Relaxed structures from a DFT study of As substituting for Si at the coincidence interface of Si-terminated CoSi2(111) with Ti(0001)

They can include metastable forms and reference structures, such as a clean host or a free molecule. Learned potentials proposed many of the starting structures, and made any amorphous part.

A periodic cell (AsCo35Si69Ti48), relaxed in r2SCAN with the first 33 atoms held:
153
Lattice="9.3964 3.255 0 -7.5171 6.51 0 0 0 24.5495" pbc="T T T"
Ti -2.582 3.976 19.993
Ti -0.262 5.551 19.993
Ti -2.786 6.772 19.993
Ti 3.938 2.813 20.149
Ti 2.344 4.962 20.149
Ti 5.002 5.268 20.149
Ti 0.181 2.94 20.342
Ti -5.064 4.898 20.342
Ti -0.746 8.461 20.342
Ti 1.876 1.006 20.948
Ti 7.598 4.386 20.948
Ti 1.81 7.652 20.948
Si 1.96 3.298 22.224
Si 5.571 3.313 22.224
Si 3.753 6.433 22.224
Si 0.003 0.008 22.316
Si -1.723 3.297 22.284
Si -3.803 6.368 22.284
Si -0.104 6.634 22.284
Co 3.776 2.086 22.809
Co -1.877 5.433 22.825
Co 1.795 5.466 22.809
Co 5.712 5.491 22.809
Co 0.103 2.148 22.915
Co -5.711 5.361 22.915
Co -0.022 8.79 22.915
Si -3.765 4.341 23.73
Si 0.013 4.343 23.73
Si 3.761 4.348 23.66
Si -1.878 7.614 23.73
Si 1.922 1.044 23.759
Si 7.541 4.407 23.759
Si 1.82 7.592 23.759
Si 3.77 2.166 0.638
Si -1.874 5.431 0.64
Si 1.872 5.433 0.638
Si 5.651 5.441 0.638
Si 0.029 2.18 0.686
Si -5.641 5.409 0.686
Si -0.009 8.705 0.685
Co -3.747 4.343 1.438
Co 3.764 4.347 1.37
Co 0.004 4.353 1.439
Co -1.879 7.597 1.438
Co 1.907 1.084 1.451
Co 7.52 4.367 1.451
Co 1.868 7.587 1.452
Si 0.006 0.005 2.212
Si -1.871 3.273 2.216
Si 1.892 3.264 2.198
Si 5.637 3.265 2.199
Si -3.742 6.505 2.216
Si -0.007 6.511 2.218
Si 3.763 6.507 2.201
Si 1.892 1.085 3.747
Si -3.749 4.34 3.741
Si 0.012 4.349 3.741
Si 3.768 4.347 3.705
Si 7.529 4.351 3.745
Si -1.875 7.602 3.74
Si 1.881 7.601 3.747
Co 0.009 0.005 4.507
Co -1.864 3.263 4.512
Co 1.895 3.258 4.494
Co 5.646 3.265 4.495
Co -3.749 6.505 4.512
Co 0.002 6.519 4.515
Co 3.762 6.511 4.499
Si 0.014 2.174 5.269
Si 3.772 2.171 5.256
Si -5.631 5.426 5.273
Si -1.869 5.426 5.286
Si 1.885 5.425 5.263
Si 5.645 5.432 5.262
Si 0.008 8.688 5.272
Si 0.011 0.009 6.801
Si 1.895 3.247 6.791
Si -1.864 3.268 6.805
Si 5.658 3.264 6.794
Si -3.735 6.494 6.803
Si 0.001 6.516 6.806
Si 3.761 6.52 6.8
Co 3.792 2.145 7.555
Co 0.006 2.178 7.57
Co -5.626 5.439 7.577
Co -1.859 5.421 7.603
Co 1.864 5.422 7.568
Co 5.655 5.449 7.566
Co 0.016 8.683 7.578
Si 3.767 4.337 8.246
Si 1.886 1.109 8.36
Si 0.001 4.324 8.405
Si 7.518 4.336 8.359
Si -3.752 4.362 8.379
Si -1.833 7.583 8.384
Si 1.895 7.6 8.359
Si -0.052 2.142 9.816
Si 3.844 2.134 9.791
Si 5.646 5.448 9.822
Si -5.641 5.484 9.816
Si 1.861 5.452 9.812
Si 0.046 8.667 9.846
Si -1.852 5.413 9.867
Co 3.774 4.32 10.498
Co 1.855 1.154 10.705
Co 7.501 4.3 10.71
Co -3.778 4.447 10.739
Co 1.937 7.609 10.708
Co -0.064 4.261 10.793
Co -1.745 7.549 10.769
Si 5.58 3.256 11.322
Si 3.793 6.397 11.306
Si 0.009 0.003 11.417
Si -2.094 3.203 11.402
Si 0.162 6.378 11.44
Si -3.694 6.733 11.364
As 1.978 3.351 11.547
Ti -5.406 5.398 12.482
Ti -0.143 2.315 12.599
Ti -1.923 5.431 12.744
Ti -0.029 8.54 12.677
Ti 3.745 4.317 13.246
Ti 6.802 4.479 13.301
Ti 2.17 6.932 13.307
Ti 2.322 1.513 13.396
Ti 4.922 1.729 13.408
Ti 0.861 4.713 13.514
Ti 5.372 6.625 13.453
Ti -7.285 6.571 14.165
Ti -3.444 6.298 15.18
Ti -0.658 6.307 15.202
Ti -1.981 3.903 15.251
Ti 0.504 2.91 15.419
Ti 4.002 7.8 15.417
Ti 6.496 2.37 15.456
Ti 5.228 4.662 15.548
Ti 3.196 2.689 15.567
Ti 2.654 5.44 15.606
Ti 7.909 4.456 15.876
Ti 1.47 7.909 15.869
Ti 1.171 0.501 16.444
Ti 0.766 4.917 17.423
Ti -3.792 3.332 17.467
Ti -2.766 8.146 17.489
Ti -1.923 5.503 17.67
Ti -1.035 2.769 17.949
Ti 3.822 4.313 17.899
Ti -4.635 6.128 18.005
Ti 0.063 7.51 18.02
Ti 1.901 2.355 18.156
Ti 6.57 3.849 18.217
Ti 2.852 7.087 18.158
Ti 1.865 9.757 18.99

A periodic cell (AsCo35Si69Ti48), relaxed in r2SCAN with the first 33 atoms held:
153
Lattice="9.3964 3.255 0 -7.5171 6.51 0 0 0 24.5495" pbc="T T T"
Ti -2.582 3.976 19.993
Ti -0.262 5.551 19.993
Ti -2.786 6.772 19.993
Ti 3.938 2.813 20.149
Ti 2.344 4.962 20.149
Ti 5.002 5.268 20.149
Ti 0.181 2.94 20.342
Ti -5.064 4.898 20.342
Ti -0.746 8.461 20.342
Ti 1.876 1.006 20.948
Ti 7.598 4.386 20.948
Ti 1.81 7.652 20.948
Si 1.96 3.298 22.224
Si 5.571 3.313 22.224
Si 3.753 6.433 22.224
Si 0.003 0.008 22.316
Si -1.723 3.297 22.284
Si -3.803 6.368 22.284
Si -0.104 6.634 22.284
Co 3.776 2.086 22.809
Co -1.877 5.433 22.825
Co 1.795 5.466 22.809
Co 5.712 5.491 22.809
Co 0.103 2.148 22.915
Co -5.711 5.361 22.915
Co -0.022 8.79 22.915
Si -3.765 4.341 23.73
Si 0.013 4.343 23.73
Si 3.761 4.348 23.66
Si -1.878 7.614 23.73
Si 1.922 1.044 23.759
Si 7.541 4.407 23.759
Si 1.82 7.592 23.759
Si 3.767 2.167 0.638
Si -1.876 5.433 0.64
Si 1.871 5.434 0.638
Si 5.648 5.443 0.639
Si 0.027 2.182 0.686
Si -5.643 5.411 0.686
Si -0.012 8.706 0.686
Co -3.75 4.345 1.439
Co 3.762 4.348 1.371
Co 0.002 4.354 1.439
Co -1.881 7.599 1.439
Co 1.903 1.087 1.451
Co 7.516 4.369 1.451
Co 1.866 7.588 1.451
Si 0.003 0.007 2.209
Si -1.874 3.275 2.215
Si 1.889 3.267 2.201
Si 5.633 3.267 2.201
Si -3.746 6.508 2.215
Si -0.009 6.513 2.215
Si 3.761 6.508 2.201
Si 1.886 1.093 3.746
Si -3.755 4.345 3.741
Si 3.762 4.35 3.705
Si 0.007 4.352 3.741
Si 7.52 4.354 3.746
Si -1.881 7.607 3.741
Si 1.878 7.603 3.746
Co 0.003 0.009 4.502
Co -1.872 3.266 4.511
Co 1.889 3.265 4.5
Co 5.636 3.269 4.5
Co -3.757 6.513 4.51
Co -0.002 6.521 4.511
Co 3.759 6.511 4.5
Si 0.008 2.177 5.263
Si 3.763 2.176 5.271
Si -5.638 5.428 5.263
Si -1.877 5.433 5.278
Si 1.88 5.431 5.271
Si 5.64 5.434 5.272
Si 0 8.692 5.263
Si 0.002 0.01 6.798
Si -1.872 3.273 6.802
Si 1.886 3.266 6.799
Si 5.637 3.268 6.799
Si -3.752 6.512 6.801
Si -0.008 6.519 6.802
Si 3.76 6.514 6.799
Co 0.003 2.184 7.56
Co 3.765 2.161 7.582
Co -5.632 5.431 7.559
Co -1.878 5.434 7.586
Co 1.863 5.44 7.582
Co 5.654 5.446 7.583
Co -0.002 8.687 7.559
Si 3.76 4.349 8.275
Si 1.87 1.092 8.36
Si -0.013 4.343 8.375
Si 7.526 4.339 8.361
Si -3.754 4.364 8.375
Si -1.866 7.594 8.374
Si 1.885 7.614 8.361
Si -0.017 2.196 9.799
Si 3.775 2.164 9.836
Si -5.611 5.441 9.8
Si -1.877 5.433 9.848
Si 1.861 5.429 9.836
Si 5.647 5.454 9.837
Si -0.003 8.663 9.799
Co 3.761 4.349 10.563
Co 1.83 1.102 10.709
Co -0.072 4.287 10.749
Co 7.537 4.299 10.71
Co -3.772 4.443 10.749
Co -1.787 7.57 10.749
Co 1.915 7.643 10.709
Si 1.941 3.3 11.328
Si 5.578 3.298 11.329
Si 3.762 6.45 11.328
Si -2.086 3.202 11.392
Si 0.159 6.368 11.389
Si -3.705 6.73 11.391
As 0.002 0.008 11.652
Ti -0.113 2.419 12.597
Ti -5.37 5.414 12.597
Ti -0.15 8.468 12.595
Ti -1.876 5.434 12.729
Ti 3.761 4.348 13.216
Ti 2.289 1.605 13.37
Ti 4.898 1.769 13.426
Ti 6.874 4.445 13.371
Ti 0.96 4.653 13.424
Ti 5.426 6.623 13.425
Ti 2.119 6.997 13.37
Ti 0.002 0.004 14.212
Ti -1.868 3.82 15.189
Ti -3.274 6.235 15.192
Ti -0.479 6.247 15.189
Ti 6.579 2.317 15.423
Ti 0.595 2.925 15.422
Ti 4.115 7.806 15.423
Ti 3.284 2.834 15.549
Ti 5.314 4.695 15.55
Ti 2.687 5.524 15.548
Ti 1.597 0.632 16.107
Ti 8.067 4.332 16.109
Ti 1.627 8.092 16.117
Ti -3.727 3.334 17.456
Ti 0.869 4.88 17.454
Ti -2.769 8.088 17.457
Ti -1.875 5.433 17.628
Ti 3.759 4.348 17.902
Ti -1.054 2.741 17.987
Ti -4.621 6.065 17.986
Ti 0.044 7.494 17.986
Ti 1.916 2.238 18.209
Ti 6.512 3.803 18.206
Ti 2.86 7.001 18.207
Ti 0.002 0.01 18.886

A periodic cell (AsCo35Si69Ti48), relaxed in r2SCAN with the first 33 atoms held:
153
Lattice="9.3964 3.255 0 -7.5171 6.51 0 0 0 24.5495" pbc="T T T"
Ti -2.582 3.976 19.993
Ti -0.262 5.551 19.993
Ti -2.786 6.772 19.993
Ti 3.938 2.813 20.149
Ti 2.344 4.962 20.149
Ti 5.002 5.268 20.149
Ti 0.181 2.94 20.342
Ti -5.064 4.898 20.342
Ti -0.746 8.461 20.342
Ti 1.876 1.006 20.948
Ti 7.598 4.386 20.948
Ti 1.81 7.652 20.948
Si 1.96 3.298 22.224
Si 5.571 3.313 22.224
Si 3.753 6.433 22.224
Si 0.003 0.008 22.316
Si -1.723 3.297 22.284
Si -3.803 6.368 22.284
Si -0.104 6.634 22.284
Co 3.776 2.086 22.809
Co -1.877 5.433 22.825
Co 1.795 5.466 22.809
Co 5.712 5.491 22.809
Co 0.103 2.148 22.915
Co -5.711 5.361 22.915
Co -0.022 8.79 22.915
Si -3.765 4.341 23.73
Si 0.013 4.343 23.73
Si 3.761 4.348 23.66
Si -1.878 7.614 23.73
Si 1.922 1.044 23.759
Si 7.541 4.407 23.759
Si 1.82 7.592 23.759
Si 3.77 2.165 0.639
Si -1.872 5.431 0.64
Si 1.874 5.433 0.639
Si 5.652 5.441 0.639
Si 0.03 2.181 0.686
Si -5.639 5.41 0.686
Si -0.007 8.705 0.686
Co -3.746 4.342 1.438
Co 3.765 4.346 1.37
Co 0.006 4.353 1.44
Co -1.877 7.597 1.438
Co 1.907 1.085 1.452
Co 7.521 4.368 1.452
Co 1.87 7.588 1.452
Si 0.008 0.006 2.214
Si -1.869 3.274 2.217
Si 1.894 3.265 2.202
Si 5.639 3.265 2.199
Si -3.741 6.505 2.213
Si -0.004 6.512 2.217
Si 3.765 6.507 2.201
Si 1.894 1.088 3.747
Si -3.745 4.34 3.74
Si 0.017 4.349 3.741
Si 3.771 4.345 3.705
Si 7.533 4.351 3.747
Si -1.87 7.602 3.739
Si 1.887 7.602 3.747
Co 0.013 0.006 4.511
Co -1.86 3.262 4.515
Co 1.899 3.259 4.501
Co 5.65 3.264 4.497
Co -3.747 6.507 4.507
Co 0.009 6.52 4.514
Co 3.767 6.507 4.499
Si 0.019 2.174 5.275
Si 3.776 2.17 5.261
Si -5.627 5.423 5.268
Si -1.865 5.429 5.276
Si 1.89 5.426 5.27
Si 5.651 5.431 5.264
Si 0.012 8.688 5.27
Si -1.857 3.272 6.803
Si 1.908 3.252 6.795
Si 5.659 3.261 6.793
Si -7.498 6.514 6.803
Si -3.735 6.5 6.795
Si 0.011 6.519 6.803
Si 3.769 6.509 6.798
Co 0.019 2.18 7.57
Co 3.798 2.154 7.569
Co -5.622 5.421 7.57
Co -1.866 5.435 7.588
Co 1.878 5.42 7.581
Co 5.668 5.449 7.572
Co 0.024 8.679 7.577
Si 1.936 1.068 8.32
Si 3.781 4.344 8.265
Si 7.496 4.312 8.331
Si -3.744 4.364 8.374
Si -0.002 4.381 8.355
Si -1.834 7.594 8.387
Si 1.9 7.588 8.363
As -0.007 2.16 9.837
Si 3.803 2.171 9.821
Si 1.867 5.397 9.849
Si -5.644 5.458 9.817
Si 5.677 5.458 9.831
Si 0.064 8.671 9.85
Si -1.853 5.424 9.854
Co 3.799 4.332 10.538
Co 1.858 1.118 10.716
Co 7.55 4.301 10.734
Co -3.764 4.449 10.729
Co 1.938 7.586 10.704
Co -0.077 4.27 10.803
Co -1.745 7.57 10.752
Si 5.613 3.273 11.318
Si 3.8 6.414 11.299
Si -3.678 6.736 11.324
Si 1.996 3.339 11.411
Si 0.156 6.378 11.419
Si -2.148 3.196 11.513
Si 1.906 9.694 11.52
Ti -5.327 5.401 12.507
Ti -0.095 2.335 12.585
Ti -1.926 5.455 12.736
Ti -0.064 8.504 12.698
Ti 3.736 4.307 13.237
Ti 2.305 1.555 13.349
Ti 6.832 4.474 13.337
Ti 2.18 6.976 13.298
Ti 4.897 1.739 13.386
Ti 0.892 4.694 13.467
Ti 5.329 6.601 13.476
Ti -7.282 6.565 14.182
Ti -1.99 3.886 15.229
Ti -3.451 6.302 15.173
Ti -0.648 6.283 15.185
Ti 0.492 2.914 15.411
Ti 4.002 7.795 15.442
Ti 6.476 2.344 15.455
Ti 5.222 4.642 15.55
Ti 3.176 2.682 15.556
Ti 2.65 5.441 15.586
Ti 7.913 4.43 15.912
Ti 1.463 7.906 15.873
Ti 1.177 0.503 16.449
Ti 0.767 4.918 17.42
Ti -3.789 3.323 17.465
Ti -2.783 8.145 17.489
Ti -1.928 5.498 17.655
Ti -1.038 2.768 17.95
Ti 3.816 4.314 17.897
Ti -4.639 6.127 18.011
Ti 0.052 7.509 18.012
Ti 1.898 2.357 18.157
Ti 6.561 3.849 18.225
Ti 2.845 7.082 18.163
Ti 1.86 9.756 18.989

A periodic cell (Co35Si70Ti48), relaxed in r2SCAN with the first 33 atoms held:
153
Lattice="9.3964 3.255 0 -7.5171 6.51 0 0 0 24.5495" pbc="T T T"
Ti -2.582 3.976 19.993
Ti -0.262 5.551 19.993
Ti -2.786 6.772 19.993
Ti 3.938 2.813 20.149
Ti 2.344 4.962 20.149
Ti 5.002 5.268 20.149
Ti 0.181 2.94 20.342
Ti -5.064 4.898 20.342
Ti -0.746 8.461 20.342
Ti 1.876 1.006 20.948
Ti 7.598 4.386 20.948
Ti 1.81 7.652 20.948
Si 1.96 3.298 22.224
Si 5.571 3.313 22.224
Si 3.753 6.433 22.224
Si 0.003 0.008 22.316
Si -1.723 3.297 22.284
Si -3.803 6.368 22.284
Si -0.104 6.634 22.284
Co 3.776 2.086 22.809
Co -1.877 5.433 22.825
Co 1.795 5.466 22.809
Co 5.712 5.491 22.809
Co 0.103 2.148 22.915
Co -5.711 5.361 22.915
Co -0.022 8.79 22.915
Si -3.765 4.341 23.73
Si 0.013 4.343 23.73
Si 3.761 4.348 23.66
Si -1.878 7.614 23.73
Si 1.922 1.044 23.759
Si 7.541 4.407 23.759
Si 1.82 7.592 23.759
Si 3.77 2.166 0.64
Si -1.874 5.432 0.641
Si 1.872 5.433 0.64
Si 5.65 5.442 0.64
Si 0.029 2.181 0.687
Si -5.641 5.41 0.687
Si -0.009 8.705 0.687
Co -3.748 4.344 1.441
Co 3.764 4.347 1.373
Co 0.004 4.354 1.442
Co -1.878 7.598 1.441
Co 1.906 1.085 1.453
Co 7.519 4.369 1.453
Co 1.868 7.587 1.454
Si 0.006 0.007 2.215
Si -1.871 3.274 2.22
Si 1.892 3.265 2.205
Si 5.637 3.265 2.204
Si -3.743 6.506 2.218
Si -0.006 6.512 2.222
Si 3.763 6.507 2.205
Si -3.75 4.342 3.745
Si 3.767 4.347 3.71
Si 0.013 4.35 3.746
Si 7.527 4.353 3.749
Si -1.874 7.604 3.745
Si 1.891 1.089 3.75
Si 1.882 7.603 3.751
Co 0.008 0.009 4.511
Co -1.865 3.263 4.518
Co 1.895 3.26 4.505
Co 5.645 3.266 4.503
Co -3.751 6.509 4.514
Co 0.005 6.521 4.521
Co 3.762 6.51 4.505
Si 0.014 2.176 5.279
Si 3.772 2.172 5.272
Si -5.633 5.426 5.273
Si -1.87 5.43 5.285
Si 1.885 5.426 5.278
Si 5.646 5.432 5.272
Si 0.008 8.69 5.278
Si 0.011 0.011 6.808
Si -1.863 3.271 6.813
Si 1.897 3.252 6.805
Si 5.655 3.266 6.805
Si -3.744 6.506 6.808
Si 0.003 6.517 6.816
Si 3.76 6.512 6.806
Co 0.011 2.182 7.584
Co 3.788 2.155 7.58
Co -5.629 5.429 7.573
Co -1.868 5.433 7.595
Co 1.868 5.421 7.59
Co 5.657 5.446 7.578
Co 0.015 8.687 7.582
Si 3.77 4.342 8.278
Si 1.888 1.097 8.362
Si -0.01 4.335 8.401
Si 7.529 4.34 8.369
Si -3.75 4.363 8.378
Si -1.841 7.594 8.393
Si 1.892 7.594 8.367
Si -0.007 2.16 9.838
Si 3.8 2.161 9.834
Si 5.658 5.449 9.832
Si -5.641 5.461 9.813
Si 0.05 8.674 9.848
Si -1.86 5.43 9.857
Si 1.854 5.413 9.853
Co 3.778 4.328 10.565
Co 1.866 1.117 10.708
Co 7.531 4.309 10.716
Co -3.771 4.442 10.736
Co 1.931 7.604 10.71
Co -0.076 4.281 10.782
Co -1.75 7.566 10.764
Si 1.934 3.311 11.336
Si 5.609 3.266 11.319
Si 3.788 6.422 11.29
Si -3.682 6.719 11.349
Si -2.084 3.202 11.403
Si 0.151 6.386 11.436
Si -7.498 6.506 11.428
Ti -5.389 5.402 12.496
Ti -0.1 2.334 12.582
Ti -1.918 5.419 12.734
Ti -0.024 8.541 12.681
Ti 3.72 4.291 13.216
Ti 2.321 1.564 13.327
Ti 6.84 4.482 13.317
Ti 2.18 6.93 13.304
Ti 4.921 1.731 13.384
Ti 5.36 6.609 13.434
Ti 0.896 4.673 13.454
Ti -7.266 6.587 14.17
Ti -1.998 3.887 15.241
Ti -3.451 6.293 15.151
Ti -0.641 6.28 15.177
Ti 0.491 2.913 15.409
Ti 4.007 7.781 15.426
Ti 6.486 2.346 15.451
Ti 3.178 2.673 15.541
Ti 5.217 4.644 15.523
Ti 2.643 5.427 15.588
Ti 7.911 4.435 15.898
Ti 1.473 7.906 15.859
Ti 1.18 0.498 16.442
Ti 0.764 4.912 17.423
Ti -3.793 3.312 17.468
Ti -2.785 8.138 17.476
Ti -1.922 5.5 17.654
Ti 3.824 4.306 17.888
Ti -1.037 2.763 17.953
Ti -4.634 6.117 18
Ti 0.056 7.507 18.007
Ti 1.901 2.351 18.151
Ti 6.56 3.846 18.218
Ti 2.846 7.081 18.158
Ti 1.86 9.754 18.985

A periodic cell (AsCo35Si69Ti48), relaxed in r2SCAN with the first 33 atoms held:
153
Lattice="9.3964 3.255 0 -7.5171 6.51 0 0 0 24.5495" pbc="T T T"
Ti -2.582 3.976 19.993
Ti -0.262 5.551 19.993
Ti -2.786 6.772 19.993
Ti 3.938 2.813 20.149
Ti 2.344 4.962 20.149
Ti 5.002 5.268 20.149
Ti 0.181 2.94 20.342
Ti -5.064 4.898 20.342
Ti -0.746 8.461 20.342
Ti 1.876 1.006 20.948
Ti 7.598 4.386 20.948
Ti 1.81 7.652 20.948
Si 1.96 3.298 22.224
Si 5.571 3.313 22.224
Si 3.753 6.433 22.224
Si 0.003 0.008 22.316
Si -1.723 3.297 22.284
Si -3.803 6.368 22.284
Si -0.104 6.634 22.284
Co 3.776 2.086 22.809
Co -1.877 5.433 22.825
Co 1.795 5.466 22.809
Co 5.712 5.491 22.809
Co 0.103 2.148 22.915
Co -5.711 5.361 22.915
Co -0.022 8.79 22.915
Si -3.765 4.341 23.73
Si 0.013 4.343 23.73
Si 3.761 4.348 23.66
Si -1.878 7.614 23.73
Si 1.922 1.044 23.759
Si 7.541 4.407 23.759
Si 1.82 7.592 23.759
Si 3.767 2.167 0.639
Si -1.876 5.433 0.641
Si 1.871 5.434 0.639
Si 5.648 5.443 0.639
Si 0.027 2.182 0.687
Si -5.643 5.411 0.686
Si -0.012 8.706 0.686
Co -3.749 4.345 1.44
Co 3.762 4.348 1.371
Co 0.002 4.355 1.44
Co -1.881 7.598 1.44
Co 1.903 1.086 1.451
Co 7.516 4.37 1.451
Co 1.865 7.588 1.451
Si 0.003 0.007 2.21
Si -1.874 3.275 2.217
Si 1.889 3.266 2.201
Si 5.634 3.267 2.201
Si -3.746 6.508 2.217
Si -0.01 6.513 2.217
Si 3.76 6.509 2.201
Si 1.886 1.091 3.746
Si -3.755 4.344 3.743
Si 3.762 4.349 3.705
Si 0.008 4.352 3.743
Si 7.522 4.354 3.746
Si -1.88 7.607 3.743
Si 1.877 7.604 3.747
Co 0.003 0.009 4.505
Co -1.87 3.264 4.515
Co 1.89 3.262 4.5
Co 5.639 3.27 4.5
Co -3.757 6.512 4.514
Co -0.001 6.523 4.515
Co 3.757 6.513 4.5
Si 0.009 2.175 5.271
Si 3.766 2.176 5.268
Si -5.639 5.429 5.271
Si -1.877 5.432 5.28
Si 1.879 5.428 5.268
Si 5.639 5.437 5.268
Si 0.002 8.693 5.271
Si 0.004 0.009 6.798
Si -1.87 3.267 6.804
Si 1.891 3.253 6.795
Si 5.646 3.276 6.796
Si -3.756 6.512 6.803
Si -0.003 6.522 6.804
Si 3.749 6.516 6.796
Co 0.002 2.173 7.575
Co 3.774 2.163 7.579
Co -5.639 5.437 7.574
Co -1.877 5.434 7.579
Co 1.863 5.431 7.579
Co 5.649 5.451 7.58
Co 0.009 8.69 7.575
Si -3.802 4.348 8.35
Si 0.025 4.308 8.35
Si 3.761 4.348 8.275
Si -1.853 7.643 8.349
Si 1.879 1.098 8.365
Si 7.517 4.343 8.366
Si 1.888 7.603 8.366
Si -0.026 2.154 9.833
Si 3.789 2.158 9.838
Si 1.852 5.419 9.839
Si -5.64 5.47 9.832
Si 5.645 5.466 9.839
Si 0.039 8.674 9.832
As -1.875 5.432 9.851
Co 3.762 4.348 10.559
Co 1.852 1.126 10.705
Co 7.507 4.304 10.706
Co 1.927 7.613 10.705
Co -0.096 4.267 10.781
Co -3.775 4.474 10.78
Co -1.756 7.557 10.78
Si 1.937 3.307 11.331
Si 5.575 3.288 11.331
Si 3.773 6.449 11.331
Si 0.003 0.008 11.41
Si -2.138 3.154 11.493
Si 0.227 6.346 11.491
Si -3.718 6.799 11.49
Ti -0.105 2.333 12.575
Ti -5.444 5.449 12.573
Ti -0.079 8.516 12.573
Ti -1.876 5.434 12.75
Ti 3.761 4.348 13.217
Ti 2.301 1.623 13.383
Ti 4.933 1.788 13.448
Ti 6.849 4.444 13.383
Ti 0.959 4.613 13.449
Ti 5.392 6.642 13.45
Ti 2.133 6.976 13.381
Ti 0.006 0.003 14.132
Ti -1.88 3.818 15.192
Ti -3.275 6.247 15.191
Ti -0.475 6.241 15.189
Ti 6.587 2.316 15.428
Ti 0.585 2.917 15.428
Ti 4.11 7.816 15.428
Ti 3.28 2.833 15.56
Ti 5.312 4.691 15.563
Ti 2.689 5.524 15.561
Ti 1.587 0.628 16.089
Ti 8.067 4.33 16.08
Ti 1.624 8.091 16.087
Ti -3.729 3.334 17.457
Ti 0.868 4.88 17.454
Ti -2.769 8.091 17.457
Ti -1.875 5.434 17.636
Ti 3.76 4.346 17.91
Ti -1.054 2.74 17.977
Ti -4.62 6.067 17.977
Ti 0.045 7.493 17.978
Ti 1.913 2.236 18.205
Ti 6.516 3.804 18.204
Ti 2.858 7.006 18.203
Ti 0.001 0.009 18.882

A periodic cell (AsCo35Si69Ti48), relaxed in r2SCAN with the first 33 atoms held:
153
Lattice="9.3964 3.255 0 -7.5171 6.51 0 0 0 24.5495" pbc="T T T"
Ti -2.582 3.976 19.993
Ti -0.262 5.551 19.993
Ti -2.786 6.772 19.993
Ti 3.938 2.813 20.149
Ti 2.344 4.962 20.149
Ti 5.002 5.268 20.149
Ti 0.181 2.94 20.342
Ti -5.064 4.898 20.342
Ti -0.746 8.461 20.342
Ti 1.876 1.006 20.948
Ti 7.598 4.386 20.948
Ti 1.81 7.652 20.948
Si 1.96 3.298 22.224
Si 5.571 3.313 22.224
Si 3.753 6.433 22.224
Si 0.003 0.008 22.316
Si -1.723 3.297 22.284
Si -3.803 6.368 22.284
Si -0.104 6.634 22.284
Co 3.776 2.086 22.809
Co -1.877 5.433 22.825
Co 1.795 5.466 22.809
Co 5.712 5.491 22.809
Co 0.103 2.148 22.915
Co -5.711 5.361 22.915
Co -0.022 8.79 22.915
Si -3.765 4.341 23.73
Si 0.013 4.343 23.73
Si 3.761 4.348 23.66
Si -1.878 7.614 23.73
Si 1.922 1.044 23.759
Si 7.541 4.407 23.759
Si 1.82 7.592 23.759
Si 3.768 2.169 0.639
Si -1.875 5.435 0.64
Si 1.872 5.436 0.638
Si 5.649 5.445 0.639
Si 0.028 2.184 0.686
Si -5.642 5.413 0.686
Si -0.011 8.708 0.686
Co -3.749 4.348 1.438
Co 3.763 4.35 1.37
Co 0.004 4.357 1.438
Co -1.881 7.601 1.44
Co 1.904 1.088 1.452
Co 7.518 4.372 1.451
Co 1.866 7.591 1.45
Si 0.004 0.009 2.211
Si -1.872 3.278 2.213
Si 1.89 3.268 2.2
Si 5.635 3.27 2.2
Si -3.745 6.51 2.217
Si -0.009 6.516 2.215
Si 3.762 6.512 2.199
Si 1.887 1.095 3.747
Si -3.752 4.35 3.739
Si 0.011 4.357 3.74
Si 3.765 4.354 3.705
Si 7.524 4.359 3.746
Si -1.881 7.612 3.742
Si 1.878 7.609 3.744
Co 0.004 0.013 4.507
Co -1.867 3.273 4.508
Co 1.892 3.267 4.5
Co 5.641 3.276 4.5
Co -3.756 6.515 4.515
Co -0.002 6.529 4.511
Co 3.76 6.52 4.496
Si 0.009 2.183 5.266
Si 3.769 2.18 5.269
Si -5.638 5.434 5.27
Si -1.875 5.438 5.281
Si 1.882 5.436 5.259
Si 5.643 5.444 5.261
Si 0.002 8.697 5.272
Si -0.001 0.015 6.799
Si -1.864 3.283 6.798
Si 1.892 3.265 6.796
Si 5.653 3.284 6.795
Si -3.751 6.51 6.803
Si -0.003 6.525 6.799
Si 3.757 6.535 6.792
Co 0.003 2.191 7.567
Co 3.786 2.163 7.566
Co -5.636 5.438 7.577
Co -1.877 5.436 7.595
Co 1.859 5.442 7.565
Co 5.66 5.472 7.569
Co 0.005 8.696 7.58
Si 3.765 4.397 8.225
Si 1.849 1.084 8.33
Si -0.011 4.346 8.379
Si -3.762 4.383 8.395
Si 7.521 4.354 8.358
Si -1.81 7.574 8.365
Si 1.888 7.612 8.366
As 3.819 2.135 9.843
Si -0.004 2.164 9.81
Si 1.865 5.431 9.823
Si -5.639 5.479 9.848
Si 5.653 5.472 9.823
Si 0.026 8.688 9.84
Si -1.879 5.449 9.866
Co 3.788 4.358 10.515
Co 1.867 1.139 10.716
Co -0.067 4.286 10.742
Co 7.522 4.323 10.703
Co 1.918 7.622 10.709
Co -3.786 4.479 10.773
Co -1.763 7.564 10.814
Si 3.783 6.463 11.306
Si 0.015 0.028 11.407
Si -2.084 3.223 11.356
Si 5.598 3.328 11.407
Si 1.96 3.382 11.364
Si 0.17 6.366 11.407
Si -3.701 6.681 11.551
Ti -0.08 2.395 12.487
Ti -0.048 8.527 12.59
Ti -5.545 5.46 12.691
Ti -1.806 5.384 12.763
Ti 3.819 4.341 13.229
Ti 2.335 1.677 13.326
Ti 2.103 6.895 13.297
Ti 6.926 4.512 13.365
Ti 5.454 6.666 13.384
Ti 4.929 1.723 13.47
Ti 0.986 4.601 13.5
Ti -0.173 0.194 14.177
Ti -1.846 3.641 15.177
Ti -3.238 6.078 15.17
Ti -0.495 6.095 15.28
Ti 0.651 2.822 15.436
Ti -0.877 8.74 15.417
Ti 5.498 4.675 15.549
Ti 2.781 5.454 15.549
Ti 4.125 7.702 15.453
Ti 3.376 2.835 15.605
Ti -5.703 7.085 15.881
Ti 1.6 7.873 15.87
Ti 8.384 4.016 16.455
Ti -2.746 7.979 17.425
Ti -3.777 3.292 17.486
Ti 0.911 4.824 17.471
Ti -1.922 5.362 17.667
Ti 3.768 4.423 17.897
Ti -1.095 2.7 18.004
Ti -4.638 6.072 18.015
Ti 0.016 7.497 17.958
Ti 1.848 2.188 18.164
Ti 6.414 3.735 18.156
Ti 2.792 7.032 18.215
Ti -7.488 6.51 18.993
